Relaxed structures from a DFT study of these cases:
- the reaction N-H* + RuO4 → N-RuO3(OH)* on β-Si3N4(0001) with 6.0 OH and 6.0 NH per nm²
- the reaction O-H* + RuO4 → O-RuO3(OH)* on β-Si3N4(0001) with 6.0 OH and 6.0 NH per nm²
- RuO4 adsorbed on β-Si3N4(0001) with 6.0 OH and 6.0 NH per nm²

They can include metastable forms and reference structures, such as a clean host or a free molecule. Learned potentials proposed many of the starting structures, and made any amorphous part.

A slab (H36N60O9Si45), relaxed in r2SCAN+rVV10 with the first 60 atoms held:
150
Lattice="13.1581 0 0 -6.5791 11.3953 0 0 0 25" pbc="T T F"
H 10.907 0.976 6
H 6.859 1.361 6
H 1.971 1.461 6
H 4.328 4.775 6
H 0.28 5.159 6
H 8.55 5.26 6
H -2.251 8.573 6
H 6.859 8.958 6
H 1.971 9.058 6
H 4.546 1.866 6.36
H -0.657 2.727 6.36
H 9.268 3.005 6.359
H -2.033 5.664 6.36
H 5.922 6.525 6.36
H 2.69 6.803 6.359
H 4.546 9.463 6.36
H -0.657 10.323 6.36
H -3.89 10.602 6.359
N 8.772 0 7.197
Si 10.487 0.212 7.197
Si 7.731 1.378 7.197
Si 1.52 2.207 7.197
N -0.203 2.392 7.197
N 4.609 2.426 7.197
N 8.752 2.779 7.197
N 2.193 3.798 7.197
Si 3.908 4.011 7.197
Si 1.152 5.177 7.197
Si 8.099 6.006 7.197
N -1.97 6.225 7.197
N 6.376 6.19 7.197
N 2.173 6.577 7.197
N -4.386 7.597 7.197
Si -2.672 7.809 7.197
Si 7.731 8.975 7.197
Si 1.52 9.804 7.197
N -0.203 9.989 7.197
N 4.609 10.023 7.197
N -4.406 10.375 7.197
N 4.386 0 8.649
N 10.985 1.02 8.649
N 1.97 1.372 8.649
N 6.782 1.406 8.649
Si 5.059 1.591 8.649
Si -1.152 2.42 8.649
Si 9.251 3.586 8.649
N -2.193 3.798 8.649
N 4.406 4.818 8.649
N 0.203 5.205 8.649
N 8.549 5.171 8.649
Si -1.52 5.39 8.649
Si 5.427 6.218 8.649
Si 2.672 7.384 8.649
N 4.386 7.597 8.649
N -2.173 8.617 8.649
N 1.97 8.969 8.649
N 6.782 9.003 8.649
Si 5.059 9.188 8.649
Si -1.152 10.017 8.649
Si -3.908 11.183 8.649
N 8.772 0 10.12
Si 10.492 0.199 10.098
Si 7.74 1.391 10.098
Si 1.505 2.209 10.098
N -0.221 2.397 10.1
N 4.613 2.408 10.1
N 8.766 2.791 10.1
N 2.193 3.799 10.119
Si 3.913 3.997 10.098
Si 1.161 5.189 10.098
Si 8.084 6.008 10.098
N -1.966 6.207 10.1
N 6.358 6.196 10.1
N 2.187 6.589 10.1
N -4.386 7.597 10.119
Si -2.666 7.796 10.098
Si 7.74 8.988 10.098
Si 1.505 9.806 10.098
N -0.221 9.994 10.1
N 4.613 10.005 10.1
N -4.393 10.388 10.1
N 10.995 0.995 11.549
N 1.943 1.376 11.549
N 6.799 1.428 11.549
N 4.416 4.793 11.549
N 0.22 5.226 11.549
N 8.522 5.174 11.549
N -2.163 8.592 11.549
N 1.943 8.973 11.549
N 6.799 9.025 11.549
Si 5.078 1.587 11.564
Si -1.164 2.405 11.564
Si 9.244 3.604 11.564
Si -1.501 5.386 11.564
Si 5.414 6.204 11.564
Si 2.665 7.403 11.564
Si 5.078 9.185 11.564
Si -1.165 10.002 11.564
Si -3.914 11.201 11.564
N 4.386 0 11.664
N -2.193 3.798 11.664
N 4.386 7.597 11.664
Si 10.469 0.223 13.016
Si 7.731 1.359 13.016
Si 1.537 2.217 13.016
N -0.166 2.417 12.97
N 4.567 2.445 12.97
N 8.757 2.733 12.969
Si 3.89 4.021 13.016
Si 1.151 5.157 13.016
Si 8.116 6.016 13.016
N -2.012 6.244 12.969
N 6.413 6.217 12.969
N 2.177 6.532 12.969
Si -2.689 7.82 13.016
Si 7.73 8.955 13.016
Si 1.537 9.814 13.016
N -0.166 10.015 12.969
N 4.569 10.043 12.97
N -4.403 10.331 12.97
N 8.772 0 13.141
N 2.193 3.799 13.141
N -4.386 7.597 13.141
H 4.105 1.825 13.635
H 9.525 2.643 13.635
H -0.473 3.127 13.635
H -2.473 5.624 13.635
H 2.945 6.442 13.635
H 6.106 6.927 13.635
H 4.106 9.423 13.635
H -3.635 10.241 13.635
H -0.473 10.725 13.635
H 1.868 0.443 14.259
O 10.921 1.092 14.321
O 6.751 1.316 14.32
O 2.064 1.391 14.321
H 11.84 1.396 14.26
H 6.027 1.959 14.256
H 8.448 4.241 14.257
O 4.343 4.891 14.32
O 0.173 5.114 14.321
H 5.261 5.196 14.257
O 8.642 5.189 14.32
H -0.551 5.757 14.259
H 1.869 8.039 14.258
O -2.236 8.689 14.321
O 6.751 8.913 14.321
H -1.317 8.994 14.257
O 2.064 8.988 14.321
H 6.028 9.556 14.257

A slab (H36N60O13RuSi45), relaxed in r2SCAN+rVV10 with the first 60 atoms held:
155
Lattice="13.1581 0 0 -6.5791 11.3953 0 0 0 25" pbc="T T F"
H 10.907 0.976 6
H 6.859 1.361 6
H 1.971 1.461 6
H 4.328 4.775 6
H 0.28 5.159 6
H 8.55 5.26 6
H -2.251 8.573 6
H 6.859 8.958 6
H 1.971 9.058 6
H 4.546 1.866 6.36
H -0.657 2.727 6.36
H 9.268 3.005 6.359
H -2.033 5.664 6.36
H 5.922 6.525 6.36
H 2.69 6.803 6.359
H 4.546 9.463 6.36
H -0.657 10.323 6.36
H -3.89 10.602 6.359
N 8.772 0 7.197
Si 10.487 0.212 7.197
Si 7.731 1.378 7.197
Si 1.52 2.207 7.197
N -0.203 2.392 7.197
N 4.609 2.426 7.197
N 8.752 2.779 7.197
N 2.193 3.798 7.197
Si 3.908 4.011 7.197
Si 1.152 5.177 7.197
Si 8.099 6.006 7.197
N -1.97 6.225 7.197
N 6.376 6.19 7.197
N 2.173 6.577 7.197
N -4.386 7.597 7.197
Si -2.672 7.809 7.197
Si 7.731 8.975 7.197
Si 1.52 9.804 7.197
N -0.203 9.989 7.197
N 4.609 10.023 7.197
N -4.406 10.375 7.197
N 4.386 0 8.649
N 10.985 1.02 8.649
N 1.97 1.372 8.649
N 6.782 1.406 8.649
Si 5.059 1.591 8.649
Si -1.152 2.42 8.649
Si 9.251 3.586 8.649
N -2.193 3.798 8.649
N 4.406 4.818 8.649
N 0.203 5.205 8.649
N 8.549 5.171 8.649
Si -1.52 5.39 8.649
Si 5.427 6.218 8.649
Si 2.672 7.384 8.649
N 4.386 7.597 8.649
N -2.173 8.617 8.649
N 1.97 8.969 8.649
N 6.782 9.003 8.649
Si 5.059 9.188 8.649
Si -1.152 10.017 8.649
Si -3.908 11.183 8.649
Si 10.5 0.195 10.1
Si 7.744 1.385 10.091
Si 1.502 2.209 10.098
N -0.224 2.397 10.101
N 4.62 2.416 10.104
N 8.759 2.791 10.101
N 2.187 3.797 10.11
Si 3.905 4.002 10.097
Si 1.157 5.188 10.097
Si 8.088 6.01 10.1
N -1.969 6.208 10.098
N 6.36 6.189 10.101
N 2.185 6.587 10.098
N -4.385 7.6 10.112
Si -2.666 7.797 10.098
Si 7.742 8.99 10.099
Si 1.506 9.803 10.098
N -0.219 9.997 10.099
N 4.614 10.001 10.102
N -4.388 10.39 10.102
N 2.199 11.392 10.12
N 11.003 0.989 11.549
N 1.946 1.378 11.547
N 6.799 1.389 11.536
N 4.382 4.815 11.543
N 0.21 5.227 11.543
N 8.545 5.187 11.547
N -2.158 8.598 11.546
N 1.947 8.964 11.545
N 6.802 9.024 11.547
Si 5.083 1.602 11.572
Si -1.167 2.406 11.568
Si 9.232 3.605 11.571
Si -1.511 5.383 11.563
Si 5.42 6.195 11.57
Si 2.672 7.393 11.562
Si 5.085 9.176 11.565
Si -1.164 10.01 11.563
Si -3.913 11.204 11.57
N 4.389 0.013 11.678
N 10.957 3.794 11.669
N 4.391 7.591 11.666
N 8.719 2.713 12.946
Si 10.496 0.219 13.02
Si 7.743 1.322 12.979
Si 1.539 2.215 13.015
N -0.168 2.411 12.971
N 4.624 2.513 12.964
Si 3.868 4.047 13.011
Si 1.138 5.157 13.008
Si 8.124 6.018 13.018
N -2.011 6.246 12.969
N 6.429 6.172 12.955
N 2.166 6.533 12.967
Si -2.687 7.825 13.012
Si 7.729 8.952 13.017
Si 1.543 9.792 13.013
N -0.158 10.008 12.965
N 4.582 10.035 12.969
N -4.407 10.334 12.97
N 2.175 3.8 13.108
N -4.379 7.604 13.116
N 2.216 11.371 13.123
H -0.473 3.119 13.639
H -2.46 5.627 13.644
H 2.922 6.458 13.647
H 4.134 9.417 13.644
H -3.646 10.254 13.644
H -0.473 10.697 13.647
H 4.358 1.899 13.731
H 9.381 2.794 13.714
H 6.032 6.702 13.725
H 6.27 3.161 14.231
H 1.872 0.459 14.282
O 10.947 1.07 14.331
O 6.728 1.214 14.266
O 2.067 1.407 14.328
H 11.859 1.393 14.255
O 4.227 4.934 14.337
O 0.168 5.114 14.32
O 8.67 5.233 14.339
H -0.555 5.758 14.26
H 1.856 8.034 14.279
O -2.235 8.687 14.322
O 6.77 8.911 14.334
H -1.311 8.975 14.273
O 2.057 8.982 14.331
H 6.053 9.561 14.289
H 8.064 4.561 14.691
H 5.086 4.809 14.759
O 6.56 3.495 15.106
O 8.536 1.183 16.089
Ru 7.003 1.881 16.107
O 5.821 0.834 16.673
O 7.16 3.027 17.341

A slab (H36N60O9Si45), relaxed in r2SCAN+rVV10 with the first 60 atoms held:
150
Lattice="13.1581 0 0 -6.5791 11.3953 0 0 0 25" pbc="T T F"
H 10.907 0.976 6
H 6.859 1.361 6
H 1.971 1.461 6
H 4.328 4.775 6
H 0.28 5.159 6
H 8.55 5.26 6
H -2.251 8.573 6
H 6.859 8.958 6
H 1.971 9.058 6
H 4.546 1.866 6.36
H -0.657 2.727 6.36
H 9.268 3.005 6.359
H -2.033 5.664 6.36
H 5.922 6.525 6.36
H 2.69 6.803 6.359
H 4.546 9.463 6.36
H -0.657 10.323 6.36
H -3.89 10.602 6.359
N 8.772 0 7.197
Si 10.487 0.212 7.197
Si 7.731 1.378 7.197
Si 1.52 2.207 7.197
N -0.203 2.392 7.197
N 4.609 2.426 7.197
N 8.752 2.779 7.197
N 2.193 3.798 7.197
Si 3.908 4.011 7.197
Si 1.152 5.177 7.197
Si 8.099 6.006 7.197
N -1.97 6.225 7.197
N 6.376 6.19 7.197
N 2.173 6.577 7.197
N -4.386 7.597 7.197
Si -2.672 7.809 7.197
Si 7.731 8.975 7.197
Si 1.52 9.804 7.197
N -0.203 9.989 7.197
N 4.609 10.023 7.197
N -4.406 10.375 7.197
N 4.386 0 8.649
N 10.985 1.02 8.649
N 1.97 1.372 8.649
N 6.782 1.406 8.649
Si 5.059 1.591 8.649
Si -1.152 2.42 8.649
Si 9.251 3.586 8.649
N -2.193 3.798 8.649
N 4.406 4.818 8.649
N 0.203 5.205 8.649
N 8.549 5.171 8.649
Si -1.52 5.39 8.649
Si 5.427 6.218 8.649
Si 2.672 7.384 8.649
N 4.386 7.597 8.649
N -2.173 8.617 8.649
N 1.97 8.969 8.649
N 6.782 9.003 8.649
Si 5.059 9.188 8.649
Si -1.152 10.017 8.649
Si -3.908 11.183 8.649
N 8.776 0.002 10.117
Si 10.495 0.199 10.098
Si 7.739 1.386 10.1
Si 1.509 2.211 10.1
N -0.219 2.396 10.1
N 4.616 2.416 10.101
N 8.763 2.79 10.1
N 2.189 3.802 10.117
Si 3.909 4.002 10.095
Si 1.159 5.192 10.097
Si 8.082 6.005 10.098
N -1.966 6.209 10.1
N 6.358 6.188 10.099
N 2.181 6.593 10.099
N 8.771 7.592 10.117
Si -2.669 7.798 10.1
Si 7.737 8.982 10.095
Si 1.51 9.807 10.095
N -0.216 9.989 10.101
N 4.62 10.009 10.099
N -4.4 10.387 10.101
N 11 0.996 11.55
N 4.379 4.823 11.537
N 0.217 5.23 11.55
N 8.521 5.17 11.55
N 1.987 8.989 11.537
N 6.791 8.978 11.537
N 4.386 0 11.633
N 1.967 1.392 11.555
N 6.801 1.399 11.555
Si 5.076 1.585 11.564
Si -1.159 2.406 11.565
Si 9.242 3.599 11.565
Si -1.505 5.39 11.565
Si 5.409 6.205 11.558
Si 2.669 7.407 11.558
N -2.189 8.605 11.555
Si 5.08 9.179 11.558
Si -1.166 10.005 11.564
Si -3.911 11.201 11.564
N -2.193 3.799 11.672
N 4.386 7.597 11.663
N 4.607 2.489 12.931
N -0.149 9.96 12.93
N -4.459 10.343 12.93
Si 10.481 0.216 13.013
Si 7.726 1.336 13.011
Si 1.558 2.224 13.011
N -0.151 2.42 12.966
N 8.75 2.719 12.966
Si 3.901 4.027 13.006
Si 1.151 5.17 13.013
Si 8.105 6.009 13.013
N 6.401 6.203 12.97
N -2.02 6.256 12.967
N 2.171 6.548 12.97
Si -2.706 7.835 13.011
Si 7.72 8.963 13.006
Si 1.536 9.802 13.006
N 4.585 10.039 12.97
N 2.197 3.815 13.153
N 8.756 7.593 13.152
N 2.205 11.383 13.152
H 9.525 2.626 13.623
H -0.458 3.138 13.623
H -2.49 5.632 13.623
H 2.943 6.457 13.63
H 6.094 6.916 13.63
H 4.119 9.417 13.63
H 4.871 2.045 13.803
H -0.664 9.954 13.803
H -4.206 10.793 13.803
H 11.859 1.396 14.227
H 8.436 4.227 14.229
H -0.562 5.774 14.223
O 10.942 1.087 14.318
O 2.017 1.355 14.335
O 6.744 1.374 14.334
O 4.351 4.869 14.333
O 0.165 5.135 14.317
H 5.274 5.163 14.265
O 8.629 5.175 14.318
H 1.836 8.043 14.26
O -2.182 8.666 14.335
O 6.765 8.932 14.333
O 2.04 8.989 14.332
H 6.048 9.582 14.262
H 7.053 0.811 15.049
H 2.352 1.904 15.048
H -2.824 8.68 15.05
